Relaxed structures from a DFT study of these cases:
- a Si vacancy near the interface of nitrided SiO2 on 4H-SiC(11-20)
- a Si vacancy with added 4 H near the interface of nitrided SiO2 on 4H-SiC(11-20)

They can include metastable forms and reference structures, such as a clean host or a free molecule. Learned potentials proposed many of the starting structures, and made any amorphous part.

A periodic cell (C68H5N12O60Si107, net moment 1 μB), relaxed in r2SCAN:
252
Lattice="10.6618 0 0 0 10.0772 0 0.2082 1.0451 27.3764" pbc="T T T"
Si 2.633 0.174 0.596
C 2.722 2.135 0.56
Si 0.947 2.885 0.633
Si 8.014 0.405 0.724
Si 9.949 5.39 0.679
Si 6.195 7.82 0.709
C 6.301 9.693 0.699
Si 6.266 2.858 0.78
Si 4.586 5.291 0.775
Si 0.933 7.846 0.768
N 1.003 9.609 0.846
N 7.851 2.155 0.906
N 0.874 4.648 0.85
N 6.21 4.61 0.895
N 4.621 7.043 0.905
N 10.007 7.141 0.895
C 0.04 2.132 2.129
C 8.932 4.672 2.121
C 3.616 9.664 2.126
Si 0.073 0.243 2.165
Si 5.373 0.268 2.197
C 5.345 2.151 2.243
Si 3.58 2.749 2.2
Si 8.91 2.782 2.173
C 3.581 4.646 2.218
Si 1.817 5.278 2.201
Si 7.162 5.289 2.195
C 1.871 7.158 2.217
C 7.202 7.176 2.15
Si 3.643 7.757 2.206
Si 8.977 7.803 2.176
C 8.96 9.705 2.154
Si 2.717 0.223 3.708
Si 8.067 0.252 3.731
C 2.692 2.123 3.725
C 8.061 2.155 3.747
Si 0.916 2.757 3.719
C 0.933 4.65 3.746
Si 9.819 5.287 3.724
C 9.828 7.189 3.745
Si 6.295 7.803 3.73
C 0.936 9.691 3.734
C 6.284 9.695 3.725
Si 6.269 2.772 3.761
C 6.283 4.665 3.757
Si 4.492 5.279 3.76
C 4.514 7.18 3.763
Si 0.955 7.798 3.752
Si 0.058 0.248 5.273
Si 5.393 0.243 5.269
C 0.047 2.14 5.272
C 5.38 2.139 5.287
Si 3.599 2.756 5.274
Si 8.936 2.766 5.285
C 3.603 4.646 5.289
C 8.936 4.653 5.269
Si 1.824 5.278 5.284
Si 7.161 5.288 5.288
C 1.84 7.174 5.284
C 7.171 7.182 5.273
Si 3.618 7.801 5.289
Si 8.944 7.804 5.277
C 3.614 9.69 5.261
C 8.943 9.694 5.275
C 2.718 2.139 6.82
C 8.046 2.144 6.825
Si 0.939 2.759 6.816
Si 6.269 2.766 6.822
C 0.94 4.647 6.822
C 6.273 4.655 6.826
Si 4.495 5.281 6.825
Si 9.827 5.276 6.814
C 4.504 7.178 6.826
C 9.824 7.164 6.804
Si 0.948 7.802 6.823
Si 6.279 7.804 6.812
C 0.957 9.706 6.805
C 6.273 9.692 6.81
Si 2.729 10.325 6.811
Si 8.047 10.328 6.813
C 7.166 7.178 8.347
Si 5.388 10.324 8.35
C 5.382 2.141 8.356
C 10.713 2.139 8.359
Si 3.606 2.762 8.365
Si 8.935 2.76 8.368
C 3.609 4.649 8.362
C 8.937 4.648 8.358
Si 1.831 5.272 8.36
Si 7.163 5.286 8.36
C 1.858 7.161 8.354
Si 3.622 7.803 8.365
Si 8.949 7.803 8.356
H 0.065 8.454 8.364
C 3.61 9.693 8.359
C 8.92 9.707 8.359
Si 10.72 10.316 8.371
C 2.714 2.141 9.913
C 8.042 2.142 9.913
Si 0.932 2.755 9.904
Si 6.266 2.768 9.892
C 0.938 4.644 9.898
C 6.273 4.656 9.898
Si 4.498 5.285 9.898
Si 9.821 5.269 9.902
C 4.511 7.182 9.906
C 9.828 7.158 9.907
Si 0.953 7.8 9.888
Si 6.287 7.805 9.886
C 0.958 9.704 9.944
C 6.276 9.692 9.883
Si 2.73 10.324 9.913
Si 8.05 10.327 9.905
C 10.703 2.135 11.445
C 5.382 2.152 11.425
C 8.922 4.641 11.45
C 3.619 4.661 11.436
Si 1.832 5.272 11.429
Si 7.15 5.29 11.438
C 1.85 7.178 11.418
C 7.176 7.186 11.418
Si 3.63 7.803 11.45
Si 8.961 7.803 11.433
C 8.94 9.695 11.444
Si 5.399 10.327 11.416
Si 8.919 2.749 11.466
Si 3.593 2.77 11.457
C 3.614 9.7 11.459
Si 10.718 10.316 11.485
C 2.666 2.149 13.04
C 8.019 2.129 13.044
Si 0.89 2.726 13.013
Si 6.25 2.775 12.982
C 0.931 4.63 12.977
C 6.265 4.665 13.016
Si 4.481 5.294 12.998
Si 9.844 5.287 12.96
C 4.553 7.176 13.017
C 9.888 7.174 12.962
Si 0.995 7.793 12.974
Si 6.318 7.801 12.977
C 6.293 9.696 12.954
Si 2.706 10.341 13.008
Si 8.07 10.302 13.014
C 0.951 9.681 13.083
N 2.013 7.11 14.241
N 10.575 2.008 14.328
N 5.224 2.146 14.259
N 3.491 4.63 14.313
N 7.322 7.142 14.278
Si 1.881 5.375 14.412
Si 8.936 7.821 14.441
N 9.01 9.583 14.352
Si 5.348 10.46 14.374
Si 8.991 2.769 14.541
Si 3.642 2.877 14.47
C 8.997 4.671 14.547
Si 7.24 5.382 14.465
Si 3.589 7.825 14.48
C 3.651 9.69 14.484
Si 10.599 10.332 14.568
H 3.14 10.045 15.39
O 6.35 10.117 15.583
O 0.917 5.157 15.73
H 8.411 2.274 15.808
O 6.458 4.928 15.806
O 9.642 7.113 15.752
Si 9.977 5.502 15.918
O 4.183 7.32 15.907
O 3.142 2.524 15.998
O 0.443 9.896 16.083
O 4.153 4.683 17.129
Si 5.737 5.048 17.229
Si 6.397 10.015 17.165
Si 3.333 3.321 17.415
O 9.535 5.052 17.409
Si 4.639 7.594 17.43
O 5.138 9.119 17.625
O 7.776 9.333 17.588
Si 0.533 9.971 17.716
O 6.415 1.411 17.775
O 5.842 6.564 17.765
O 0.39 1.443 18.123
O 1.899 3.578 18.084
O 6.406 3.998 18.25
O 1.958 9.435 18.264
O 4.22 2.5 18.507
O 3.426 7.333 18.464
O 10.082 9.142 18.572
Si 5.829 2.563 18.715
Si 0.942 2.659 19.014
Si 9.869 5.019 18.989
Si 8.527 9.277 19.011
O 0.43 6.042 19.313
Si 2.745 8.508 19.34
O 10.318 3.534 19.446
O 7.887 8.018 19.794
O 8.614 5.487 19.91
O 8.265 10.585 19.944
O 3.943 9.313 20.063
O 6.305 2.326 20.224
O 1.812 2.15 20.274
O 1.784 7.908 20.499
Si 0.658 6.786 20.739
Si 8.43 6.861 20.771
Si 7.207 1.202 20.963
O 9.898 7.4 21.231
Si 4.561 9.777 21.477
O 6.146 10.145 21.458
Si 2.349 1.83 21.749
O 3.745 1.038 21.844
O 1.038 5.708 21.895
O 7.462 6.625 22.034
O 8.057 1.959 22.12
O 1.174 0.969 22.472
O 4.303 8.582 22.536
O 2.644 3.165 22.623
O 9.687 4.112 22.641
O 7.006 4.217 22.939
Si 8.33 3.275 23.035
Si 0.183 5.154 23.16
Si 6.84 5.794 23.293
O 5.303 6.304 23.557
Si 4.942 7.882 23.841
O 10.178 6.364 23.969
O 6.395 8.532 24.054
Si 1.024 10.841 24.069
Si 2.316 3.391 24.192
O 1.206 4.546 24.245
O 10.137 10.715 24.439
O 1.915 9.587 24.52
O 8.59 2.788 24.567
O 7.69 5.983 24.669
O 1.648 2.059 24.819
O 8.888 8.26 25.047
O 7.561 10.525 25.014
O 3.604 3.745 25.085
Si 9.098 6.66 25.113
O 4.012 8.222 25.135
Si 8.897 1.334 25.192
Si 7.433 8.936 25.196
Si 2.854 9.173 25.769
Si 4.044 3.996 26.616
O 9.538 6.124 26.577
O 6.906 8.401 26.621
O 3.395 10.493 26.612
O 9.172 1.32 26.779
O 5.596 3.478 26.827
H 0.411 3.62 26.776
O 4.112 5.625 26.842
O 1.888 8.37 26.792
H 5.97 11.085 27.185

A periodic cell (C68H5N12O60Si107, charge +1), relaxed in HSE06:
252
Lattice="10.6618 0 0 0 10.0772 0 0.2082 1.0451 27.3764" pbc="T T T"
Si 2.624 0.169 0.609
C 2.714 2.131 0.583
Si 8.004 0.406 0.734
Si 0.942 2.882 0.651
Si 9.942 5.387 0.69
Si 6.189 7.817 0.724
C 6.292 9.691 0.719
Si 6.253 2.854 0.8
Si 4.581 5.284 0.797
Si 0.929 7.843 0.781
N 7.836 2.151 0.935
N 0.864 4.642 0.875
N 6.2 4.603 0.922
N 4.621 7.033 0.936
N 10.007 7.134 0.921
N 0.998 9.604 0.873
C 0.03 2.128 2.148
C 8.924 4.668 2.137
C 3.609 9.659 2.143
Si 0.064 0.24 2.178
Si 5.366 0.265 2.21
Si 3.571 2.743 2.212
Si 8.9 2.778 2.187
C 3.57 4.641 2.239
Si 1.809 5.272 2.214
Si 7.154 5.284 2.21
C 1.868 7.153 2.235
C 7.197 7.171 2.168
Si 3.638 7.753 2.22
Si 8.971 7.799 2.187
C 8.953 9.701 2.168
C 5.334 2.146 2.264
Si 2.711 0.221 3.714
Si 8.058 0.25 3.735
C 2.683 2.119 3.741
Si 0.908 2.751 3.727
Si 9.81 5.282 3.729
Si 0.945 7.796 3.749
Si 6.287 7.799 3.735
C 6.277 9.691 3.74
C 8.053 2.151 3.763
Si 6.261 2.767 3.77
C 0.923 4.645 3.762
C 6.274 4.66 3.773
Si 4.485 5.272 3.77
C 4.506 7.174 3.784
C 9.821 7.184 3.76
C 0.93 9.687 3.752
Si 0.044 0.249 5.275
Si 5.39 0.242 5.277
C 0.039 2.135 5.283
C 5.372 2.136 5.3
Si 3.591 2.749 5.281
Si 8.927 2.761 5.294
C 3.594 4.644 5.305
C 8.93 4.651 5.281
Si 1.814 5.264 5.289
Si 7.154 5.281 5.295
C 1.824 7.176 5.306
C 7.16 7.175 5.281
Si 3.617 7.809 5.293
Si 8.924 7.803 5.274
C 3.607 9.689 5.274
C 8.935 9.689 5.282
C 2.709 2.128 6.831
C 8.042 2.137 6.835
Si 0.931 2.745 6.82
Si 6.265 2.759 6.827
C 0.932 4.639 6.834
C 6.269 4.65 6.836
Si 4.496 5.267 6.834
Si 9.816 5.268 6.819
C 9.799 7.167 6.821
Si 0.842 7.847 6.755
Si 6.284 7.801 6.815
C 0.935 9.696 6.833
C 6.273 9.687 6.818
Si 2.722 10.315 6.816
Si 8.049 10.322 6.82
C 4.497 7.177 6.85
H 2.391 7.012 7.344
C 1.869 7.124 8.318
C 5.381 2.136 8.361
C 10.708 2.13 8.364
Si 3.606 2.745 8.373
Si 8.93 2.754 8.372
C 3.606 4.638 8.373
C 8.935 4.644 8.361
Si 1.818 5.19 8.385
Si 7.161 5.277 8.366
C 7.168 7.171 8.351
Si 3.721 7.84 8.424
Si 8.934 7.8 8.359
C 3.613 9.695 8.369
C 8.94 9.685 8.36
Si 5.402 10.327 8.355
Si 10.708 10.323 8.375
C 2.712 2.13 9.918
C 8.044 2.132 9.911
Si 0.929 2.734 9.911
Si 6.268 2.758 9.896
C 0.932 4.624 9.91
C 6.277 4.647 9.9
Si 4.506 5.266 9.907
Si 9.821 5.262 9.901
C 4.536 7.168 9.931
C 9.861 7.163 9.867
Si 0.952 7.812 9.901
Si 6.312 7.8 9.896
C 0.957 9.679 9.909
C 6.284 9.685 9.883
Si 2.732 10.319 9.921
Si 8.059 10.318 9.903
C 5.385 2.143 11.421
C 10.706 2.116 11.438
C 8.929 4.634 11.442
C 3.624 4.651 11.434
Si 1.84 5.254 11.432
Si 7.157 5.278 11.441
C 1.865 7.166 11.38
C 7.199 7.175 11.41
Si 8.982 7.795 11.422
C 8.949 9.684 11.434
Si 5.407 10.321 11.418
Si 8.922 2.738 11.464
Si 3.597 2.758 11.464
Si 3.646 7.797 11.465
C 3.619 9.691 11.455
Si 10.722 10.3 11.482
C 9.904 7.163 12.939
C 6.304 9.687 12.948
C 2.671 2.139 13.036
C 8.025 2.121 13.034
Si 0.895 2.711 13.008
Si 6.256 2.765 12.978
C 0.935 4.616 12.966
C 6.273 4.655 13.011
Si 4.489 5.283 12.998
Si 9.85 5.276 12.955
C 4.569 7.166 13.012
Si 1.005 7.784 12.956
Si 6.336 7.793 12.971
Si 2.714 10.334 13.006
Si 8.081 10.293 13.009
C 0.96 9.67 13.069
N 5.226 2.134 14.243
N 2.031 7.095 14.196
N 10.578 1.995 14.309
N 3.495 4.618 14.297
N 7.342 7.13 14.255
N 9.023 9.57 14.332
Si 1.89 5.365 14.397
Si 8.95 7.811 14.422
Si 5.356 10.451 14.371
Si 9 2.762 14.532
Si 3.65 2.869 14.471
C 9.008 4.665 14.538
Si 7.252 5.376 14.462
Si 3.598 7.818 14.476
C 3.658 9.682 14.473
Si 10.606 10.323 14.568
H 3.152 10.036 15.381
O 6.353 10.111 15.58
O 0.927 5.161 15.708
O 9.661 7.109 15.722
H 8.422 2.266 15.796
O 6.464 4.938 15.796
Si 9.991 5.503 15.911
O 4.162 7.315 15.903
O 3.154 2.521 15.992
O 0.446 9.9 16.079
O 4.158 4.675 17.106
Si 5.736 5.048 17.22
Si 6.382 10.011 17.166
Si 3.338 3.32 17.414
O 9.552 5.072 17.4
Si 4.624 7.59 17.429
O 5.116 9.116 17.602
O 7.751 9.328 17.605
Si 0.532 9.969 17.721
O 6.397 1.411 17.761
O 5.83 6.564 17.75
O 0.413 1.441 18.121
O 1.904 3.572 18.076
O 6.409 3.996 18.23
O 1.943 9.41 18.271
O 4.223 2.509 18.505
O 3.417 7.324 18.462
O 10.062 9.158 18.557
Si 5.83 2.567 18.708
Si 0.944 2.664 19.013
Si 9.871 5.024 18.985
Si 8.516 9.284 19.02
O 0.435 6.029 19.328
Si 2.737 8.49 19.349
O 10.309 3.532 19.416
O 7.893 8.023 19.805
O 8.613 5.494 19.894
O 8.256 10.589 19.95
O 3.939 9.29 20.065
O 6.31 2.335 20.212
O 1.794 2.176 20.29
O 1.783 7.89 20.508
Si 0.657 6.771 20.754
Si 8.43 6.857 20.77
Si 7.198 1.211 20.965
O 9.897 7.385 21.238
Si 4.552 9.779 21.473
O 6.131 10.16 21.451
O 3.727 1.034 21.822
Si 2.341 1.837 21.755
O 1.028 5.7 21.913
O 7.46 6.615 22.029
O 8.041 1.97 22.122
O 1.171 0.977 22.485
O 4.303 8.598 22.546
O 2.657 3.159 22.639
O 9.669 4.118 22.667
Si 8.312 3.279 23.045
O 6.992 4.222 22.953
Si 10.836 5.15 23.177
Si 6.834 5.8 23.293
O 5.302 6.318 23.559
Si 4.934 7.891 23.846
O 10.186 6.361 23.998
O 6.386 8.536 24.077
Si 1.016 10.848 24.077
Si 2.316 3.388 24.2
O 1.199 4.533 24.252
O 1.891 9.588 24.543
O 10.13 10.729 24.456
O 8.563 2.781 24.573
O 7.688 5.991 24.668
O 1.652 2.056 24.829
O 7.556 10.518 25.045
O 3.591 3.747 25.11
Si 9.093 6.658 25.123
O 3.998 8.231 25.139
O 8.88 8.257 25.073
Si 8.885 1.336 25.202
Si 7.426 8.93 25.213
Si 2.84 9.174 25.775
Si 4.035 3.994 26.633
O 9.526 6.127 26.596
O 6.899 8.401 26.643
O 3.38 10.487 26.634
O 9.157 1.336 26.792
H 0.406 3.619 26.795
O 1.887 8.372 26.814
O 5.583 3.474 26.855
O 4.103 5.618 26.873
H 5.963 11.08 27.203

A periodic cell (C68H5N12O60Si107, net moment 1 μB), relaxed in HSE06:
252
Lattice="10.6618 0 0 0 10.0772 0 0.2082 1.0451 27.3764" pbc="T T T"
Si 2.631 0.171 0.616
C 2.721 2.132 0.581
Si 8.011 0.406 0.743
Si 0.948 2.884 0.656
Si 9.951 5.389 0.696
Si 6.197 7.817 0.729
C 6.3 9.691 0.719
Si 6.261 2.854 0.804
Si 4.589 5.285 0.797
Si 0.937 7.844 0.786
N 7.845 2.152 0.932
N 0.873 4.645 0.87
N 6.209 4.604 0.917
N 4.628 7.035 0.926
N 10.014 7.137 0.918
N 1.005 9.606 0.87
C 0.037 2.129 2.146
C 8.933 4.669 2.135
C 3.618 9.658 2.14
Si 0.073 0.241 2.184
Si 5.374 0.264 2.215
Si 3.578 2.745 2.216
Si 8.908 2.778 2.191
C 3.579 4.642 2.232
Si 1.816 5.273 2.219
Si 7.164 5.284 2.212
C 1.877 7.154 2.231
C 7.207 7.171 2.165
Si 3.648 7.752 2.221
Si 8.981 7.799 2.193
C 8.961 9.701 2.168
C 5.342 2.146 2.262
Si 2.717 0.219 3.718
Si 8.068 0.249 3.743
C 2.688 2.115 3.736
Si 0.915 2.753 3.732
Si 9.821 5.283 3.735
Si 6.3 7.798 3.741
C 0.936 9.689 3.749
C 6.286 9.69 3.739
C 8.061 2.151 3.762
Si 6.27 2.768 3.774
C 0.933 4.646 3.76
C 6.285 4.661 3.768
Si 4.496 5.272 3.767
C 4.52 7.175 3.775
C 9.83 7.184 3.759
Si 0.953 7.798 3.755
Si 0.057 0.241 5.288
Si 5.396 0.24 5.279
C 0.045 2.132 5.281
C 5.381 2.132 5.297
Si 3.599 2.742 5.279
Si 8.936 2.763 5.297
C 3.612 4.623 5.281
C 8.935 4.652 5.278
Si 1.832 5.269 5.302
Si 7.162 5.284 5.298
C 1.839 7.182 5.289
C 7.177 7.178 5.282
Si 3.624 7.808 5.292
Si 8.949 7.801 5.292
C 3.615 9.691 5.27
C 8.944 9.689 5.284
C 2.714 2.132 6.825
C 8.046 2.139 6.833
Si 0.934 2.75 6.821
Si 6.269 2.763 6.828
C 0.922 4.629 6.828
C 6.272 4.652 6.831
Si 4.483 5.273 6.83
Si 9.824 5.278 6.82
H 2.722 6.081 6.827
C 4.511 7.184 6.833
C 9.835 7.174 6.825
Si 0.943 7.808 6.825
Si 6.29 7.803 6.817
C 0.944 9.692 6.831
C 6.279 9.69 6.817
Si 2.721 10.318 6.818
Si 8.055 10.323 6.822
Si 1.837 5.274 8.35
C 7.173 7.175 8.349
C 5.381 2.135 8.357
C 10.71 2.131 8.362
Si 3.605 2.751 8.37
Si 8.935 2.759 8.369
C 3.615 4.631 8.38
C 8.936 4.648 8.36
Si 7.162 5.282 8.361
C 1.838 7.184 8.359
Si 3.62 7.81 8.373
Si 8.947 7.798 8.357
C 3.611 9.694 8.362
C 8.944 9.687 8.36
Si 5.39 10.322 8.351
Si 10.718 10.319 8.375
C 2.709 2.133 9.914
C 8.042 2.136 9.908
Si 0.932 2.755 9.9
Si 6.266 2.764 9.888
C 0.939 4.644 9.893
C 6.275 4.653 9.897
Si 4.502 5.279 9.899
Si 9.826 5.275 9.896
C 4.514 7.178 9.904
C 9.841 7.171 9.886
Si 0.953 7.799 9.896
Si 6.289 7.802 9.882
C 0.947 9.687 9.923
C 6.28 9.689 9.879
Si 2.723 10.318 9.909
Si 8.056 10.32 9.897
C 5.38 2.149 11.416
C 10.702 2.13 11.434
C 8.925 4.641 11.44
C 3.619 4.658 11.432
Si 1.834 5.268 11.421
Si 7.153 5.287 11.432
C 1.854 7.175 11.408
C 7.182 7.183 11.408
Si 3.634 7.799 11.445
Si 8.967 7.801 11.418
C 8.942 9.692 11.435
Si 5.4 10.325 11.408
Si 8.919 2.747 11.456
Si 3.592 2.765 11.453
C 3.614 9.696 11.45
Si 10.718 10.311 11.474
Si 9.846 5.285 12.947
C 9.894 7.171 12.943
C 6.297 9.694 12.945
C 2.664 2.146 13.031
C 8.018 2.128 13.031
Si 0.889 2.721 12.999
Si 6.25 2.772 12.969
C 0.93 4.625 12.964
C 6.266 4.662 13.008
Si 4.481 5.291 12.988
C 4.558 7.173 13.008
Si 1 7.79 12.96
Si 6.324 7.798 12.963
Si 2.707 10.339 12.995
Si 8.074 10.3 13.001
C 0.953 9.679 13.072
N 5.22 2.143 14.24
N 2.019 7.106 14.22
N 10.572 2.005 14.308
N 3.489 4.627 14.297
N 7.331 7.139 14.255
N 9.014 9.579 14.334
Si 1.882 5.374 14.392
Si 8.941 7.818 14.416
Si 5.347 10.459 14.36
Si 8.993 2.769 14.521
Si 3.642 2.876 14.457
C 9 4.672 14.533
Si 7.245 5.384 14.451
Si 3.59 7.825 14.466
C 3.651 9.69 14.468
Si 10.599 10.333 14.556
H 3.143 10.045 15.373
O 6.339 10.123 15.579
O 0.918 5.164 15.708
O 9.646 7.115 15.726
H 8.417 2.277 15.79
O 6.464 4.947 15.796
Si 9.982 5.509 15.899
O 4.168 7.329 15.9
O 3.15 2.53 15.987
O 0.437 9.915 16.079
O 4.156 4.686 17.11
Si 5.735 5.058 17.213
Si 6.378 10.021 17.16
Si 3.337 3.328 17.402
O 9.549 5.078 17.396
Si 4.624 7.6 17.421
O 5.118 9.124 17.613
O 7.748 9.337 17.601
Si 0.527 9.98 17.713
O 6.401 1.417 17.768
O 5.826 6.571 17.754
O 0.41 1.449 18.13
O 1.906 3.58 18.077
O 6.405 4.006 18.23
O 1.938 9.422 18.272
O 4.221 2.516 18.497
O 3.417 7.336 18.459
O 10.06 9.17 18.558
Si 5.827 2.577 18.702
Si 0.946 2.674 19.012
Si 9.873 5.034 18.976
Si 8.513 9.296 19.014
O 0.435 6.042 19.323
Si 2.736 8.501 19.342
O 10.314 3.546 19.419
O 7.893 8.035 19.806
O 8.617 5.505 19.891
O 8.253 10.6 19.947
O 3.934 9.303 20.065
O 6.304 2.347 20.21
O 1.796 2.19 20.293
O 1.785 7.899 20.506
Si 0.657 6.781 20.748
Si 8.432 6.868 20.767
Si 7.195 1.224 20.959
O 9.899 7.396 21.235
O 6.129 10.172 21.447
Si 4.551 9.787 21.471
O 3.727 1.042 21.826
Si 2.342 1.847 21.758
O 1.028 5.708 21.908
O 7.464 6.624 22.026
O 8.04 1.982 22.116
O 1.172 0.987 22.485
O 4.31 8.602 22.541
O 2.663 3.168 22.642
O 9.675 4.123 22.666
Si 8.315 3.286 23.044
O 6.997 4.232 22.95
Si 0.178 5.159 23.176
Si 6.84 5.811 23.293
O 5.307 6.325 23.555
Si 4.938 7.899 23.846
O 10.187 6.369 23.993
O 6.39 8.541 24.074
Si 1.018 10.857 24.079
Si 2.322 3.397 24.205
O 1.208 4.546 24.247
O 1.898 9.6 24.538
O 10.132 10.738 24.451
O 8.566 2.786 24.569
O 7.695 5.999 24.666
O 1.65 2.068 24.826
O 7.559 10.524 25.032
O 3.599 3.751 25.11
Si 9.099 6.667 25.127
O 3.997 8.239 25.132
O 8.884 8.264 25.064
Si 8.886 1.341 25.204
Si 7.43 8.938 25.214
Si 2.842 9.183 25.778
Si 4.043 3.996 26.64
O 9.536 6.134 26.593
O 6.906 8.408 26.639
O 3.385 10.495 26.628
O 9.157 1.335 26.79
H 0.418 3.622 26.796
O 1.885 8.378 26.806
O 5.592 3.476 26.852
O 4.115 5.621 26.865
H 5.97 11.082 27.206
